Relaxed structures: F-43m BN(110) on Pnma Cd2GeAs4(001)

6 cells of BN(110) on 1 of Cd2GeAs4(001), with [001] along [100]; the film is strained by +0.1% and −3.2% in the plane and +0.1% along its normal. The learned potential PET-MAD placed the film on the substrate, for up to three pairs of terminations. DFT then relaxed up to 6 Å on each side of the interface, with the rest of the substrate held and the rest of the film rigid, and the same atoms of each slab alone.

The interface (32 As, 66 B, 16 Cd, 8 Ge and 66 N atoms), relaxed in r2SCAN+rVV10:
188
Lattice="7.2303 0 0 0 7.4164 0 0 0 51.84" pbc="T T F"
As 0.278 3.783 6.699
As 0.272 7.347 6.695
Cd 2.626 0.001 7.831
Cd 2.626 3.703 7.841
Ge 6.765 1.857 8.004
As 6.484 5.564 8.043
As 4.38 1.853 8.577
As 2.921 5.564 9.747
As 0.808 1.851 10.122
Ge 0.538 5.564 10.154
Cd 4.308 0.211 10.776
Cd 4.314 3.505 10.775
As 6.901 3.625 11.349
As 6.898 0.083 11.351
As 3.29 0.098 13.23
As 3.29 3.61 13.23
Cd 0.666 0.19 13.802
Cd 0.666 3.518 13.802
Ge 4.191 5.562 14.405
As 4.443 1.854 14.476
As 6.555 5.562 14.945
As 0.675 1.854 15.971
As 2.787 5.562 16.439
Ge 3.039 1.854 16.51
Cd 6.564 3.898 17.113
Cd 6.564 7.226 17.113
As 3.94 3.806 17.686
As 3.94 7.318 17.686
As 0.325 3.806 19.595
As 0.325 7.318 19.595
Cd 2.949 3.898 20.167
Cd 2.949 7.226 20.167
Ge 6.654 1.854 20.77
As 6.402 5.562 20.841
As 4.29 1.854 21.31
As 2.94 5.562 22.336
As 0.828 1.854 22.804
Ge 0.576 5.562 22.875
Cd 4.281 0.19 23.478
Cd 4.281 3.518 23.478
As 6.905 0.098 24.051
As 6.905 3.61 24.051
As 3.262 0.12 25.942
As 3.264 3.559 25.942
Cd 0.648 0.232 26.538
Cd 0.65 3.456 26.538
Ge 4.163 5.547 27.057
As 4.399 1.838 27.261
As 6.55 5.551 27.55
As 0.696 1.841 28.816
As 2.662 5.544 29.023
Ge 3.052 1.837 29.361
Cd 6.367 3.809 29.653
Cd 6.364 7.295 29.656
As 3.877 3.924 30.341
As 3.874 7.164 30.342
N 1.772 0.598 32.415
N 5.481 0.606 32.427
N 1.774 3.064 32.414
N 5.48 3.055 32.426
B 4.673 4.293 32.446
N 1.772 5.538 32.4
N 5.454 5.539 32.379
B 4.673 6.785 32.446
B 4.786 1.831 32.636
B 1.099 4.302 32.65
B 1.1 6.774 32.649
B 1.095 1.832 32.655
B 2.77 0.59 33.629
N 3.654 1.832 33.643
B 2.769 3.073 33.63
N 3.654 4.3 33.634
B 2.775 5.538 33.618
B 6.347 5.54 33.624
N 3.652 6.778 33.633
B 6.379 0.592 33.665
N 0.03 1.829 33.695
B 6.38 3.069 33.663
N 0.019 4.308 33.677
N 0.021 6.772 33.678
N 1.863 0.594 34.963
N 5.466 0.592 34.965
B 0.959 1.83 34.983
B 4.572 1.83 34.979
N 1.862 3.065 34.964
N 5.467 3.067 34.963
B 0.956 4.306 34.977
B 4.56 4.302 34.952
N 1.866 5.537 34.958
N 5.462 5.537 34.952
B 0.957 6.769 34.978
B 4.56 6.772 34.951
B 2.755 0.593 36.233
B 6.37 0.593 36.233
N 0.047 1.829 36.233
N 3.663 1.829 36.233
B 2.755 3.065 36.233
B 6.37 3.065 36.233
N 0.047 4.301 36.233
N 3.663 4.301 36.233
B 2.755 5.537 36.233
B 6.37 5.537 36.233
N 0.047 6.773 36.233
N 3.663 6.773 36.233
N 1.855 0.593 37.511
N 5.47 0.593 37.511
B 0.947 1.829 37.51
B 4.562 1.829 37.51
N 1.855 3.065 37.511
N 5.47 3.065 37.511
B 0.947 4.301 37.51
B 4.562 4.301 37.51
N 1.855 5.537 37.511
N 5.47 5.537 37.511
B 0.947 6.773 37.51
B 4.562 6.773 37.51
B 2.755 0.593 38.787
B 6.37 0.593 38.787
N 0.047 1.829 38.788
N 3.663 1.829 38.788
B 2.755 3.065 38.787
B 6.37 3.065 38.787
N 0.047 4.301 38.788
N 3.663 4.301 38.788
B 2.755 5.537 38.787
B 6.37 5.537 38.787
N 0.047 6.773 38.788
N 3.663 6.773 38.788
N 1.855 0.593 40.065
N 5.47 0.593 40.065
B 0.947 1.829 40.065
B 4.562 1.829 40.065
N 1.855 3.065 40.065
N 5.47 3.065 40.065
B 0.947 4.301 40.065
B 4.562 4.301 40.065
N 1.855 5.537 40.065
N 5.47 5.537 40.065
B 0.947 6.773 40.065
B 4.562 6.773 40.065
B 2.755 0.593 41.342
B 6.37 0.593 41.342
N 0.047 1.829 41.342
N 3.663 1.829 41.342
B 2.755 3.065 41.342
B 6.37 3.065 41.342
N 0.047 4.301 41.342
N 3.663 4.301 41.342
B 2.755 5.537 41.342
B 6.37 5.537 41.342
N 0.047 6.773 41.342
N 3.663 6.773 41.342
N 1.857 0.593 42.611
N 5.472 0.593 42.611
B 0.951 1.829 42.593
B 4.566 1.829 42.593
N 1.857 3.065 42.611
N 5.472 3.065 42.611
B 0.951 4.302 42.593
B 4.566 4.302 42.593
N 1.857 5.538 42.611
N 5.472 5.538 42.611
B 0.951 6.774 42.593
B 4.566 6.774 42.593
B 2.76 0.594 43.933
B 6.375 0.594 43.933
N 0.03 1.829 43.915
N 3.645 1.829 43.915
B 2.76 3.066 43.933
B 6.375 3.066 43.933
N 0.03 4.302 43.915
N 3.645 4.302 43.915
B 2.76 5.538 43.933
B 6.375 5.538 43.933
N 0.03 6.774 43.915
N 3.645 6.774 43.915
B 1.137 1.83 44.94
B 4.752 1.83 44.94
B 1.137 4.302 44.94
B 4.752 4.302 44.94
B 1.137 6.775 44.94
B 4.752 6.775 44.94
N 1.812 0.594 45.171
N 5.428 0.594 45.171
N 1.812 3.066 45.171
N 5.428 3.066 45.171
N 1.812 5.538 45.171
N 5.428 5.538 45.171

The strained slab of F-43m BN(110) alone (66 B and 66 N atoms), relaxed in r2SCAN+rVV10:
132
Lattice="7.2303 0 0 0 7.4164 0 0 0 25.92" pbc="T T F"
N 1.823 0.581 6.576
N 5.435 0.584 6.574
N 1.822 3.052 6.572
N 5.437 3.055 6.575
N 1.821 5.526 6.574
N 5.436 5.528 6.574
B 1.139 1.817 6.791
B 4.752 1.82 6.79
B 1.141 4.289 6.79
B 4.754 4.291 6.792
B 1.138 6.762 6.791
B 4.752 6.763 6.789
B 2.778 0.583 7.803
B 6.392 0.582 7.799
N 0.041 1.819 7.824
N 3.658 1.819 7.825
B 2.776 3.055 7.799
B 6.392 3.056 7.801
N 0.044 4.292 7.824
N 3.657 4.292 7.826
B 2.775 5.528 7.801
B 6.389 5.526 7.801
N 0.041 6.76 7.825
N 3.658 6.762 7.826
N 1.867 0.584 9.134
N 5.484 0.583 9.132
B 0.963 1.82 9.144
B 4.578 1.817 9.145
N 1.868 3.055 9.134
N 5.482 3.053 9.132
B 0.964 4.291 9.146
B 4.58 4.29 9.146
N 1.867 5.528 9.134
N 5.481 5.528 9.133
B 0.963 6.764 9.145
B 4.579 6.764 9.146
B 2.76 0.582 10.406
B 6.375 0.582 10.406
N 0.053 1.819 10.406
N 3.668 1.819 10.406
B 2.76 3.055 10.406
B 6.375 3.055 10.406
N 0.053 4.291 10.406
N 3.668 4.291 10.406
B 2.76 5.527 10.406
B 6.375 5.527 10.406
N 0.053 6.763 10.406
N 3.668 6.763 10.406
N 1.861 0.583 11.684
N 5.476 0.583 11.684
B 0.953 1.819 11.683
B 4.568 1.819 11.683
N 1.861 3.055 11.684
N 5.476 3.055 11.684
B 0.953 4.291 11.683
B 4.568 4.291 11.683
N 1.861 5.527 11.684
N 5.476 5.527 11.684
B 0.953 6.763 11.683
B 4.568 6.763 11.683
B 2.76 0.582 12.96
B 6.375 0.582 12.96
N 0.053 1.819 12.961
N 3.668 1.819 12.961
B 2.76 3.055 12.96
B 6.375 3.055 12.96
N 0.053 4.291 12.961
N 3.668 4.291 12.961
B 2.76 5.527 12.96
B 6.375 5.527 12.96
N 0.053 6.763 12.961
N 3.668 6.763 12.961
N 1.861 0.583 14.238
N 5.476 0.583 14.238
B 0.953 1.819 14.237
B 4.568 1.819 14.237
N 1.861 3.055 14.238
N 5.476 3.055 14.238
B 0.953 4.291 14.237
B 4.568 4.291 14.237
N 1.861 5.527 14.238
N 5.476 5.527 14.238
B 0.953 6.763 14.237
B 4.568 6.763 14.237
B 2.76 0.582 15.514
B 6.375 0.582 15.514
N 0.053 1.819 15.515
N 3.668 1.819 15.515
B 2.76 3.055 15.514
B 6.375 3.055 15.514
N 0.053 4.291 15.515
N 3.668 4.291 15.515
B 2.76 5.527 15.514
B 6.375 5.527 15.514
N 0.053 6.763 15.515
N 3.668 6.763 15.515
N 1.863 0.583 16.784
N 5.478 0.583 16.784
B 0.956 1.819 16.766
B 4.571 1.819 16.766
N 1.863 3.055 16.784
N 5.478 3.055 16.784
B 0.956 4.291 16.766
B 4.571 4.291 16.766
N 1.863 5.527 16.784
N 5.478 5.527 16.784
B 0.956 6.763 16.766
B 4.571 6.763 16.766
B 2.766 0.583 18.106
B 6.381 0.583 18.106
N 0.035 1.819 18.088
N 3.651 1.819 18.088
B 2.766 3.055 18.106
B 6.381 3.055 18.106
N 0.035 4.291 18.088
N 3.651 4.291 18.088
B 2.766 5.528 18.106
B 6.381 5.528 18.106
N 0.035 6.763 18.088
N 3.651 6.763 18.088
B 1.142 1.82 19.113
B 4.757 1.82 19.113
B 1.142 4.292 19.113
B 4.757 4.292 19.113
B 1.142 6.764 19.113
B 4.757 6.764 19.113
N 1.818 0.584 19.343
N 5.433 0.584 19.343
N 1.818 3.056 19.343
N 5.433 3.056 19.343
N 1.818 5.528 19.343
N 5.433 5.528 19.343
